Relaxed structures from a DFT study of these cases:
- HfCl4 adsorbed on a full inhibitor layer of trimethoxy(phenyl)silane (bound by SiPh(OMe)3 + H* → SiC8H11O2* + CH4O; 2.5 per nm²) on amorphous HfO2 with 6.7 OH per nm²
- the reaction O-H* + HfCl4 → O-HfCl3* + HCl at a full inhibitor layer of trimethoxy(phenyl)silane (bound by SiPh(OMe)3 + H* → SiC8H11O2* + CH4O; 2.5 per nm²) on amorphous HfO2 with 6.7 OH per nm²
- the reaction HfCl4 → HfCl3* + Cl* at a full inhibitor layer of trimethoxy(phenyl)silane (bound by SiPh(OMe)3 + H* → SiC8H11O2* + CH4O; 2.5 per nm²) on amorphous HfO2 with 6.7 OH per nm²
- HfCl4 adsorbed on a full inhibitor layer of trimethoxy(phenyl)silane (bound by SiPh(OMe)3 + H* → SiC8H11O2* + CH4O; 2.5 per nm²), less one molecule per cell, on amorphous HfO2 with 6.7 OH per nm²
- the reaction O-H* + HfCl4 → O-HfCl3* + HCl at a full inhibitor layer of trimethoxy(phenyl)silane (bound by SiPh(OMe)3 + H* → SiC8H11O2* + CH4O; 2.5 per nm²), less one molecule per cell, on amorphous HfO2 with 6.7 OH per nm²

They can include metastable forms and reference structures, such as a clean host or a free molecule. Learned potentials proposed many of the starting structures, and made any amorphous part.

A slab (C24Cl3H43Hf29O69Si3), relaxed in r2SCAN+rVV10 with the first 49 atoms held:
171
Lattice="11.0452 0 0 -0.3012 10.8186 0 0 0 32.5" pbc="T T F"
H 3.936 6.808 6
O 4.147 7.473 6.655
H 0.503 1.544 7.021
H 2.618 3.776 7.005
O 1.034 0.885 7.479
O 1.971 3.436 7.627
H 6.892 8.544 7.691
O 1.544 9.102 7.869
O 9.528 8.735 8.066
Hf 3.057 7.979 8.209
H 4.377 10.627 8.22
O 2.018 6.307 8.3
O 4.565 9.685 8.312
O 6.901 8.257 8.61
Hf -0.088 9.996 8.559
O 10.165 4.413 8.75
Hf 2.333 1.742 8.914
O 4.261 1.958 8.916
Hf 1.026 4.792 8.981
H 6.879 6.044 8.958
O 9.872 0.572 9.287
O 6.962 5.309 9.578
O 7.571 2.533 9.751
Hf 8.725 8.243 9.782
O 1.72 0.124 9.932
Hf 5.617 9.168 10.042
O 1.548 3.061 10.13
Hf 8.717 4.309 10.109
O 3.958 7.954 10.117
Hf 5.618 2.347 10.356
O 9.403 6.454 10.389
O 10.53 9.066 10.431
O 5.564 0.263 10.567
Hf 8.797 1.012 10.78
O 7.66 9.826 10.836
O 0.983 5.385 10.872
O 5.046 4.194 10.951
O 6.887 7.56 10.973
O 9.74 2.813 11.216
Hf 6.206 5.764 11.69
O 1.466 8.172 11.661
Hf 0.733 10.249 11.7
Hf -0.152 6.857 11.828
Hf 0.517 3.438 11.92
O 7.726 4.499 11.956
O 4.279 2.079 12.061
O 6.846 1.814 12.203
Hf 3.387 7.977 12.179
O 5.192 9.052 12.168
O 9.954 0.156 12.257
O 0.98 1.461 12.319
O 4.175 6.106 12.336
O 10.281 5.031 12.572
O 2.811 10.17 12.56
Hf 5.156 0.305 12.651
Hf 4.012 4.016 12.734
Hf 7.402 8.687 12.738
O 9.414 8.088 12.799
O 2.105 3.773 13.183
O 6.738 6.872 13.476
O 6.703 10.454 13.459
Hf 7.453 3.111 13.633
O 5.711 4.18 13.683
O 0.452 9.885 13.727
O 0.41 6.843 13.899
Hf 10.794 1.062 13.97
O 8.869 1.743 14.249
O -0.062 3.153 14.189
O 3.035 8.086 14.225
O 4.405 0.279 14.541
Hf 10.215 5.135 14.553
Hf 2.264 10.094 14.726
O 8.256 4.67 14.831
Hf 10.183 8.584 14.798
O 7.938 8.76 14.828
H 5.759 4.947 14.97
O 3.187 5.039 15.029
Hf 7.926 0.119 15.107
O 1.566 1.207 15.067
O 6.581 1.822 15.125
Hf 1.846 3.34 15.208
Hf 7.412 6.736 15.402
Hf 1.973 6.783 15.379
O 9.642 10.527 15.37
O 9.433 6.792 15.541
O 3.782 2.755 15.688
O 0.749 5.054 15.801
O 1.014 8.556 15.844
O 5.841 5.419 15.875
Hf 4.986 1.251 16.249
H 9.769 3.42 16.595
O 6.23 10.551 16.583
H -0.009 2.156 16.651
O 3.041 10.452 16.668
Hf 4.212 4.572 16.835
H 6.517 3.271 16.886
O 3.349 6.595 16.94
H 6.188 9.634 16.91
O 6.872 7.725 17.113
C 10.284 2.698 17.239
O 5.706 3.003 17.334
H 9.544 1.949 17.545
O 2.31 3.738 17.504
H 3.722 7.272 17.515
H 0.485 0.327 17.657
Cl 9.771 8.42 17.974
H 9.301 5.387 18.133
H 8.25 3.945 18.21
Si 3.023 10.393 18.275
O 4.447 0.811 18.429
O 10.83 3.295 18.37
C 0.586 0.228 18.733
Si 1.217 4.042 18.678
C 8.538 4.866 18.712
O 4.751 5.064 18.777
O 0.968 5.658 18.792
O 7.384 5.725 18.798
H 1.841 7.926 18.804
O 3.644 8.985 18.843
Hf 7.62 7.962 18.887
H 9.533 0.496 19.104
C 1.529 10.757 19.283
H 4.949 2.522 19.425
H 3.241 7.048 19.423
C 2.741 8.014 19.411
C 10.503 0.305 19.542
Cl 6.88 10.116 19.574
C 4.612 1.523 19.669
H 8.918 4.652 19.708
Si 5.971 5.487 19.683
H 0.115 7.211 19.822
H 7.03 2.806 19.856
C 0.476 6.207 20.018
O 5.837 7.129 20.02
H 3.656 1.578 20.182
H 5.35 1.01 20.283
C 1.576 3.522 20.436
H 10.694 5.626 20.424
H 2.46 8.295 20.424
H 3.632 4.135 20.504
C 1.616 10.576 20.677
H 10.586 2.909 20.77
H 1.266 6.234 20.776
C 10.595 0.053 20.899
C 6.979 3.175 20.875
H 4.822 8.673 20.895
C 2.789 3.787 21.086
C 6.432 4.44 21.141
Cl 8.659 7.447 21.086
H 2.578 10.373 21.139
C 0.5 3.11 21.232
C 5.254 7.724 21.195
H 9.701 0.045 21.51
C 0.489 10.617 21.476
H 4.477 7.066 21.588
H 7.863 1.388 21.652
C 7.46 2.364 21.894
H 6.043 7.885 21.929
C 2.936 3.608 22.456
C 6.41 4.869 22.474
H 0.572 10.448 22.543
C 0.631 2.956 22.607
H 6.031 5.847 22.731
H 3.897 3.797 22.922
H 10.82 2.639 23.193
C 7.415 2.807 23.21
C 1.852 3.194 23.223
C 6.893 4.061 23.496
H 7.79 2.177 24.009
H 1.959 3.065 24.294
H 6.865 4.419 24.519

A slab (C24H44Hf28O69Si3), relaxed in r2SCAN+rVV10 with the first 49 atoms held:
168
Lattice="11.0452 0 0 -0.3012 10.8186 0 0 0 32.5" pbc="T T F"
H 3.936 6.808 6
O 4.147 7.473 6.655
H 0.503 1.544 7.021
H 2.618 3.776 7.005
O 1.034 0.885 7.479
O 1.971 3.436 7.627
H 6.892 8.544 7.691
O 1.544 9.102 7.869
O 9.528 8.735 8.066
Hf 3.057 7.979 8.209
H 4.377 10.627 8.22
O 2.018 6.307 8.3
O 4.565 9.685 8.312
O 6.901 8.257 8.61
Hf -0.088 9.996 8.559
O 10.165 4.413 8.75
Hf 2.333 1.742 8.914
O 4.261 1.958 8.916
Hf 1.026 4.792 8.981
H 6.879 6.044 8.958
O 9.872 0.572 9.287
O 6.962 5.309 9.578
O 7.571 2.533 9.751
Hf 8.725 8.243 9.782
O 1.72 0.124 9.932
Hf 5.617 9.168 10.042
O 1.548 3.061 10.13
Hf 8.717 4.309 10.109
O 3.958 7.954 10.117
Hf 5.618 2.347 10.356
O 9.403 6.454 10.389
O 10.53 9.066 10.431
O 5.564 0.263 10.567
Hf 8.797 1.012 10.78
O 7.66 9.826 10.836
O 0.983 5.385 10.872
O 5.046 4.194 10.951
O 6.887 7.56 10.973
O 9.74 2.813 11.216
Hf 6.206 5.764 11.69
O 1.466 8.172 11.661
Hf 0.733 10.249 11.7
Hf -0.152 6.857 11.828
Hf 0.517 3.438 11.92
O 7.726 4.499 11.956
O 4.279 2.079 12.061
O 6.846 1.814 12.203
Hf 3.387 7.977 12.179
O 5.192 9.052 12.168
O 9.957 0.16 12.267
O 0.978 1.47 12.329
O 4.173 6.113 12.334
O 10.291 5.031 12.579
O 2.817 10.18 12.563
Hf 5.158 0.307 12.652
Hf 4.001 4.012 12.713
Hf 7.385 8.687 12.749
O 9.405 8.096 12.764
O 2.095 3.79 13.197
O 6.777 6.855 13.478
O 6.681 10.451 13.494
Hf 7.463 3.118 13.635
O 5.711 4.173 13.623
O 0.461 9.904 13.724
O 0.38 6.867 13.894
Hf 10.8 1.071 13.99
O 8.863 1.733 14.25
O -0.07 3.16 14.225
O 2.998 8.101 14.224
O 4.411 0.297 14.551
Hf 10.199 5.16 14.557
Hf 10.161 8.59 14.728
Hf 2.271 10.113 14.72
O 8.266 4.679 14.79
H 5.735 4.916 14.848
O 7.981 8.783 14.827
O 3.18 5.096 15.035
Hf 7.929 0.129 15.131
O 1.581 1.217 15.073
O 6.585 1.864 15.17
Hf 1.861 3.362 15.214
Hf 7.367 6.747 15.442
Hf 1.931 6.806 15.385
O 9.654 10.532 15.41
O 9.436 6.851 15.586
O 3.797 2.782 15.661
O 0.738 5.06 15.797
O 5.825 5.369 15.762
O 0.954 8.566 15.862
Hf 4.997 1.277 16.252
O 6.118 7.981 16.481
H 10.307 3.139 16.669
H 6.137 9.586 16.714
O 3.061 10.413 16.671
O 6.283 10.588 16.667
Hf 4.234 4.675 16.819
H 5.261 7.63 16.753
O 3.26 6.66 16.972
H 0.326 1.802 17.195
H 8.426 4.122 17.168
H 6.434 3.285 17.402
C 10.604 2.516 17.518
O 5.521 2.993 17.492
O 2.381 3.847 17.524
H 9.655 5.379 17.464
H 0.223 10.004 17.572
O 7.701 5.978 17.736
H 3.356 7.264 17.723
H 9.732 1.933 17.824
C 8.714 4.955 17.813
Si 3.058 10.272 18.264
O 4.531 0.634 18.494
O 5.126 5.544 18.46
O -0.011 3.29 18.611
O 0.932 5.82 18.568
C 0.265 10.392 18.585
Si 1.329 4.231 18.699
H 8.356 8.201 18.714
H 7.114 9.465 18.737
H 8.847 4.605 18.832
O 3.62 8.815 18.752
H 9.182 10.435 18.8
Si 6.53 6.088 18.966
H 0.244 7.632 19.196
C 1.505 10.673 19.171
H 6.395 1.015 19.26
C 7.506 8.6 19.277
C 10.133 10.619 19.286
O 6.477 7.646 19.435
C 0.259 6.597 19.543
C 5.407 0.724 19.617
H 6.372 3.236 19.719
H 10.271 6.259 19.681
H 3.387 7.124 19.895
H 4.072 3.917 19.965
C 3.442 8.204 20.038
H 5.186 10.57 20.109
H 5.034 1.473 20.316
H 7.865 8.923 20.26
C 1.965 3.955 20.425
C 7.165 5.1 20.42
C 1.83 0.356 20.48
C 6.961 3.717 20.492
H 0.767 6.552 20.512
H 2.525 8.558 20.514
C 10.474 0.287 20.586
C 3.323 3.854 20.748
H 4.305 8.42 20.667
H 2.773 0.605 20.958
H 9.553 0.47 21.128
C 0.653 0.559 21.187
H -0.028 3.946 21.254
C 7.916 5.703 21.434
H 8.082 6.775 21.414
C 7.499 2.961 21.526
C 1.035 3.893 21.472
H 7.327 1.89 21.564
C 3.737 3.69 22.067
H 0.692 0.954 22.195
H 4.796 3.62 22.292
C 8.256 3.578 22.517
C 8.459 4.953 22.473
C 1.444 3.74 22.791
C 2.798 3.634 23.09
H 9.042 5.44 23.246
H 8.682 2.99 23.322
H 0.706 3.697 23.585
H 3.121 3.512 24.118

A slab (C24Cl4H44Hf29O69Si3), relaxed in r2SCAN+rVV10 with the first 49 atoms held:
173
Lattice="11.0452 0 0 -0.3012 10.8186 0 0 0 32.5" pbc="T T F"
H 3.936 6.808 6
O 4.147 7.473 6.655
H 0.503 1.544 7.021
H 2.618 3.776 7.005
O 1.034 0.885 7.479
O 1.971 3.436 7.627
H 6.892 8.544 7.691
O 1.544 9.102 7.869
O 9.528 8.735 8.066
Hf 3.057 7.979 8.209
H 4.377 10.627 8.22
O 2.018 6.307 8.3
O 4.565 9.685 8.312
O 6.901 8.257 8.61
Hf -0.088 9.996 8.559
O 10.165 4.413 8.75
Hf 2.333 1.742 8.914
O 4.261 1.958 8.916
Hf 1.026 4.792 8.981
H 6.879 6.044 8.958
O 9.872 0.572 9.287
O 6.962 5.309 9.578
O 7.571 2.533 9.751
Hf 8.725 8.243 9.782
O 1.72 0.124 9.932
Hf 5.617 9.168 10.042
O 1.548 3.061 10.13
Hf 8.717 4.309 10.109
O 3.958 7.954 10.117
Hf 5.618 2.347 10.356
O 9.403 6.454 10.389
O 10.53 9.066 10.431
O 5.564 0.263 10.567
Hf 8.797 1.012 10.78
O 7.66 9.826 10.836
O 0.983 5.385 10.872
O 5.046 4.194 10.951
O 6.887 7.56 10.973
O 9.74 2.813 11.216
Hf 6.206 5.764 11.69
O 1.466 8.172 11.661
Hf 0.733 10.249 11.7
Hf -0.152 6.857 11.828
Hf 0.517 3.438 11.92
O 7.726 4.499 11.956
O 4.279 2.079 12.061
O 6.846 1.814 12.203
Hf 3.387 7.977 12.179
O 5.192 9.052 12.168
O 10 0.136 12.217
O 0.98 1.479 12.343
O 4.167 6.111 12.34
O 10.297 5.019 12.588
O 2.835 10.176 12.604
Hf 5.179 0.313 12.706
Hf 3.996 4.017 12.676
O 9.399 8.101 12.781
Hf 7.365 8.731 12.786
O 2.096 3.778 13.211
O 6.797 6.849 13.428
Hf 7.439 3.087 13.645
O 5.674 4.145 13.628
O 0.47 9.886 13.718
O 6.624 10.422 13.665
O 0.425 6.815 13.867
Hf 10.756 1.038 13.976
O 8.792 1.632 14.11
O 3.04 8.085 14.22
O 10.941 3.125 14.252
O 4.333 0.404 14.604
Hf 10.238 5.116 14.571
O 8.261 4.714 14.745
Hf 10.169 8.573 14.713
Hf 2.258 10.127 14.746
H 5.677 4.974 14.838
O 7.955 8.711 14.907
O 1.556 1.179 15.069
O 6.466 1.841 15.086
O 3.238 4.977 15.119
Hf 1.849 3.325 15.188
Hf 7.435 6.663 15.33
Hf 1.965 6.797 15.332
O 9.633 10.474 15.344
Hf 7.925 0.223 15.358
O 9.498 6.807 15.532
O 5.81 5.47 15.712
O 0.809 5.026 15.819
O 0.96 8.523 15.836
O 5.779 7.986 16.115
O 3.517 2.734 16.249
Hf 4.996 1.31 16.333
H 5.856 8.911 16.439
H 4.936 7.619 16.456
O 3.097 10.332 16.744
H -0.004 2.965 16.95
Hf 4.317 4.724 16.931
O 3.273 6.845 16.926
Cl 8.801 1.898 17.029
O 6.142 10.669 17.083
H 9.204 4.536 17.215
H 8.455 8.403 17.183
O 5.642 3.108 17.375
H 6.595 3.186 17.523
H 1.673 2.772 17.625
O 7.88 6.083 17.564
H 0.277 10.562 17.605
H 9.95 6.045 17.827
H 2.898 7.012 17.802
C 0.608 2.922 17.856
C 9.101 5.371 17.906
C 8.243 8.69 18.209
O 5.382 5.934 18.283
H 8.292 9.783 18.256
Si 3.119 10.22 18.332
H 0.27 2.045 18.393
O 2.979 4.568 18.418
O 0.398 4.079 18.63
O 6.922 8.24 18.6
O 4.418 0.767 18.66
Si 6.764 6.52 18.736
C 0.365 10.584 18.689
H 9.017 4.965 18.911
H 9.008 8.313 18.885
O 4.251 9.103 18.891
H 9.723 0.508 18.963
H 2.977 2.222 19.002
O 1.359 6.504 19.122
Si 1.671 4.888 19.264
H 4.019 7.088 19.335
C 1.582 10.275 19.311
Hf 6.109 10.338 19.308
C 10.628 0.179 19.454
C 3.887 1.872 19.474
H 4.642 2.646 19.461
H 0.043 8.013 19.568
Cl 7.248 1.685 19.717
C 3.966 8.036 19.856
C 0.422 7.098 20.021
H 5.695 4.386 20.222
H 10.637 6.419 20.226
H 2.992 8.199 20.304
C 7.208 5.9 20.42
H 3.703 1.517 20.482
H 4.728 8.076 20.634
C 1.644 10.319 20.715
C 10.73 0.286 20.834
C 6.487 4.776 20.85
C 1.828 4.421 21.05
H 0.901 7.349 20.973
H 8.79 7.257 20.969
Cl 7.713 9.592 20.976
H -0.083 3.432 21.162
C 8.236 6.372 21.247
H 2.571 10.095 21.224
H 3.783 5.303 21.291
H 9.886 0.659 21.4
Cl 4.861 10.587 21.418
C 0.557 10.728 21.47
C 0.815 3.712 21.706
C 2.976 4.762 21.777
C 6.781 4.144 22.052
H 6.219 3.265 22.346
C 8.539 5.74 22.444
H 0.645 10.784 22.548
C 7.812 4.624 22.848
C 0.947 3.353 23.043
C 3.115 4.401 23.111
H 9.343 6.119 23.064
H 0.153 2.801 23.535
C 2.097 3.694 23.745
H 4.015 4.667 23.652
H 8.053 4.129 23.782
H 2.203 3.409 24.785

A slab (C24Cl4H44Hf29O69Si3), relaxed in r2SCAN+rVV10 with the first 49 atoms held:
173
Lattice="11.0452 0 0 -0.3012 10.8186 0 0 0 32.5" pbc="T T F"
H 3.936 6.808 6
O 4.147 7.473 6.655
H 0.503 1.544 7.021
H 2.618 3.776 7.005
O 1.034 0.885 7.479
O 1.971 3.436 7.627
H 6.892 8.544 7.691
O 1.544 9.102 7.869
O 9.528 8.735 8.066
Hf 3.057 7.979 8.209
H 4.377 10.627 8.22
O 2.018 6.307 8.3
O 4.565 9.685 8.312
O 6.901 8.257 8.61
Hf -0.088 9.996 8.559
O 10.165 4.413 8.75
Hf 2.333 1.742 8.914
O 4.261 1.958 8.916
Hf 1.026 4.792 8.981
H 6.879 6.044 8.958
O 9.872 0.572 9.287
O 6.962 5.309 9.578
O 7.571 2.533 9.751
Hf 8.725 8.243 9.782
O 1.72 0.124 9.932
Hf 5.617 9.168 10.042
O 1.548 3.061 10.13
Hf 8.717 4.309 10.109
O 3.958 7.954 10.117
Hf 5.618 2.347 10.356
O 9.403 6.454 10.389
O 10.53 9.066 10.431
O 5.564 0.263 10.567
Hf 8.797 1.012 10.78
O 7.66 9.826 10.836
O 0.983 5.385 10.872
O 5.046 4.194 10.951
O 6.887 7.56 10.973
O 9.74 2.813 11.216
Hf 6.206 5.764 11.69
O 1.466 8.172 11.661
Hf 0.733 10.249 11.7
Hf -0.152 6.857 11.828
Hf 0.517 3.438 11.92
O 7.726 4.499 11.956
O 4.279 2.079 12.061
O 6.846 1.814 12.203
Hf 3.387 7.977 12.179
O 5.192 9.052 12.168
O 9.933 0.156 12.278
O 0.948 1.47 12.329
O 4.16 6.104 12.338
O 10.315 5.018 12.603
O 2.813 10.185 12.561
Hf 5.152 0.31 12.662
Hf 3.98 4.018 12.707
O 9.413 8.078 12.773
Hf 7.381 8.685 12.751
O 2.079 3.749 13.221
O 6.762 6.867 13.473
O 6.663 10.441 13.515
O 5.678 4.138 13.645
Hf 7.44 3.113 13.655
O 0.453 9.892 13.712
O 0.422 6.846 13.886
Hf 10.775 1.057 13.994
O 3.057 8.106 14.209
O 8.836 1.72 14.284
O 10.95 3.146 14.319
O 4.383 0.343 14.56
Hf 10.251 5.149 14.587
O 8.286 4.719 14.728
Hf 10.185 8.573 14.722
Hf 2.264 10.119 14.715
H 5.722 5.004 14.843
O 7.975 8.758 14.814
O 1.58 1.18 15.029
O 3.216 4.998 15.077
Hf 7.909 0.107 15.154
O 6.539 1.834 15.169
Hf 1.83 3.328 15.262
Hf 7.448 6.72 15.431
Hf 2.029 6.79 15.362
O 9.645 10.503 15.401
O 9.502 6.843 15.616
O 5.85 5.463 15.736
O 0.818 5.098 15.843
O 1.006 8.549 15.825
O 3.674 2.747 15.953
Hf 4.98 1.253 16.306
O 3.055 10.41 16.677
O 6.284 10.582 16.727
H 8.956 3.783 16.811
Hf 4.337 4.668 16.879
O 3.383 6.721 16.914
O 6.622 7.863 16.89
H 6.267 9.611 16.954
H 0.409 0.892 17.125
H 10.108 2.046 17.143
H 9.947 5.224 17.213
O 0.953 2.85 17.437
H 3.744 7.485 17.393
O 5.582 2.967 17.496
C 9.15 4.568 17.546
H 6.066 7.399 17.529
C 0.013 1.777 17.611
O 7.961 5.347 17.709
H 0.316 9.573 17.664
H -0.075 6.721 18.138
H 7.945 2.356 18.155
O 2.885 4.309 18.2
Si 3.153 10.146 18.251
H 5.672 2.863 18.447
H 9.468 4.126 18.483
O 5.465 5.49 18.473
H 1.659 6.549 18.466
O 4.084 8.821 18.545
O 4.411 0.667 18.565
H 10.902 1.579 18.672
Si 1.504 3.778 18.748
C 0.407 9.673 18.74
C 0.662 6.359 18.864
Si 6.912 5.107 18.974
O 0.47 4.979 19.122
H 9.395 9.185 19.101
C 7.93 2.403 19.237
C 1.645 10.006 19.298
H 6.238 0.153 19.367
H 8.879 0.495 19.433
H 9.055 6.998 19.372
H 4.599 7.107 19.508
C 10.351 9.434 19.55
C 5.311 0.614 19.686
C 3.968 7.977 19.691
H 0.533 6.913 19.797
H 2.947 7.621 19.836
C 7.37 3.521 19.876
C 8.447 1.339 19.957
H 5.494 1.621 20.055
H 3.786 2.847 20.215
O 7.312 6.237 20.211
C 1.649 2.849 20.34
H 9.273 5.506 20.339
C 8.755 6.465 20.268
H 4.879 0.032 20.501
H 4.249 8.526 20.596
C 1.751 10.062 20.696
C 2.933 2.618 20.842
Cl 7.055 9.121 20.761
H 10.597 2.846 20.854
C 10.478 9.485 20.934
H 8.985 7.057 21.147
C 0.56 2.632 21.193
H 2.69 10.31 21.176
C 8.395 1.339 21.345
C 7.327 3.49 21.278
C 0.658 9.796 21.507
H 9.621 9.277 21.564
Cl 4.549 5.528 21.682
H 6.91 4.318 21.829
H 8.805 0.507 21.903
Hf 6.157 7.234 21.885
C 7.816 2.412 22.004
C 3.13 2.173 22.144
H 4.137 2.021 22.518
C 0.749 2.181 22.491
H 0.766 9.835 22.584
C 2.036 1.953 22.97
H 10.938 2.022 23.137
H 7.759 2.426 23.087
Cl 4.807 8.604 23.25
Cl 7.678 6.531 23.49
H 2.185 1.617 23.99

A slab (C16Cl4H34Hf29O67Si2), relaxed in r2SCAN+rVV10 with the first 49 atoms held:
152
Lattice="11.0452 0 0 -0.3012 10.8186 0 0 0 30" pbc="T T F"
H 3.936 6.808 6
O 4.147 7.473 6.655
H 0.503 1.544 7.021
H 2.618 3.776 7.005
O 1.034 0.885 7.479
O 1.971 3.436 7.627
H 6.892 8.544 7.691
O 1.544 9.102 7.87
O 9.528 8.735 8.066
Hf 3.057 7.979 8.209
H 4.377 10.627 8.22
O 2.018 6.307 8.3
O 4.565 9.685 8.312
O 6.901 8.257 8.61
Hf -0.088 9.996 8.559
O 10.165 4.413 8.75
Hf 2.333 1.742 8.914
O 4.261 1.958 8.916
Hf 1.026 4.792 8.981
H 6.879 6.044 8.958
O 9.872 0.572 9.287
O 6.962 5.309 9.578
O 7.571 2.533 9.751
Hf 8.725 8.243 9.782
O 1.72 0.124 9.932
Hf 5.617 9.168 10.042
O 1.548 3.061 10.13
Hf 8.717 4.309 10.109
O 3.958 7.954 10.117
Hf 5.618 2.347 10.356
O 9.403 6.454 10.389
O 10.53 9.066 10.431
O 5.564 0.263 10.567
Hf 8.797 1.012 10.78
O 7.66 9.826 10.836
O 0.983 5.385 10.872
O 5.046 4.194 10.951
O 6.887 7.56 10.973
O 9.74 2.813 11.216
Hf 6.206 5.764 11.69
O 1.466 8.172 11.661
Hf 0.733 10.249 11.7
Hf -0.152 6.857 11.828
Hf 0.517 3.438 11.92
O 7.726 4.499 11.956
O 4.279 2.079 12.061
O 6.846 1.814 12.203
Hf 3.387 7.977 12.179
O 5.192 9.052 12.168
O 9.919 0.157 12.285
O 0.942 1.464 12.314
O 4.155 6.111 12.33
O 10.304 5.026 12.618
O 2.822 10.173 12.571
Hf 5.166 0.316 12.677
Hf 3.98 4.018 12.669
O 9.428 8.083 12.79
Hf 7.39 8.704 12.751
O 2.1 3.76 13.209
O 6.768 6.878 13.441
O 6.664 10.437 13.534
Hf 7.432 3.113 13.637
O 5.661 4.194 13.629
O 0.45 9.881 13.71
O 0.45 6.762 13.937
Hf 10.761 1.06 13.99
O 3.034 8.075 14.229
O 8.847 1.769 14.282
O -0.066 3.157 14.271
O 4.378 0.379 14.561
O 8.22 4.816 14.627
Hf 10.201 5.099 14.617
Hf 10.178 8.591 14.743
Hf 2.28 10.134 14.711
H 5.736 4.952 14.832
O 7.978 8.749 14.858
O 1.621 1.161 14.964
O 6.497 1.911 15.056
Hf 7.88 0.162 15.189
O 3.145 5.005 15.192
Hf 1.868 3.248 15.259
Hf 7.426 6.731 15.367
Hf 1.979 6.84 15.401
O 9.638 10.522 15.395
O 9.48 6.823 15.566
O 5.86 5.42 15.746
O 0.976 8.573 15.841
O 5.725 8.073 15.987
O 0.738 5.033 16.071
O 3.615 2.752 16.185
Hf 5.065 1.24 16.324
H 4.883 7.688 16.302
H 5.829 9 16.325
O 3.071 10.392 16.664
O 6.271 10.686 16.66
Hf 4.379 4.68 16.905
O 3.382 6.766 16.945
O 0.864 2.74 17.09
H 0.227 10.561 17.218
Cl 9.05 4.009 17.348
O 5.668 3.025 17.447
H 9.275 8.217 17.446
H 1.015 1.887 17.52
H 6.589 3.257 17.616
O 7.627 6.995 17.708
H 3.419 7.349 17.723
H 7.732 9.073 17.837
C 8.362 8.204 18.034
Hf 0.27 4.435 18.092
H 9.4 0.094 18.293
Si 2.992 10.298 18.261
C 0.188 10.697 18.293
O 5.434 5.654 18.353
O 4.464 0.657 18.533
Cl 0.244 6.769 18.66
O 3.517 8.851 18.806
C 10.295 0.045 18.903
Cl 2.722 4.371 18.867
Si 6.634 6.458 18.988
H 8.663 8.198 19.081
C 1.367 10.688 19.051
H 5.98 1.585 19.539
H 5.805 10.623 19.456
C 5.428 0.649 19.592
O 6.167 7.861 19.7
H 3.582 7.196 20.004
C 3.186 8.209 20.046
H 6.052 3.865 20.057
Cl 10.899 3.39 20.169
H 2.106 8.174 20.183
C 10.206 0.155 20.283
C 7.494 5.442 20.283
C 1.557 0.013 20.442
H 4.922 0.583 20.558
C 6.894 4.226 20.64
H 9.241 0.293 20.757
H 9.069 6.824 20.819
H 3.649 8.736 20.883
C 6.502 8.353 20.979
H 7.49 8.83 20.972
H 2.447 0.022 21.064
C 0.318 0.138 21.054
C 8.561 5.898 21.068
H 5.766 9.107 21.263
C 7.338 3.5 21.738
H 6.507 7.564 21.735
H 6.856 2.564 21.999
H 0.255 0.25 22.129
C 8.998 5.182 22.173
C 8.385 3.983 22.513
H 9.833 5.55 22.758
H 8.731 3.422 23.374
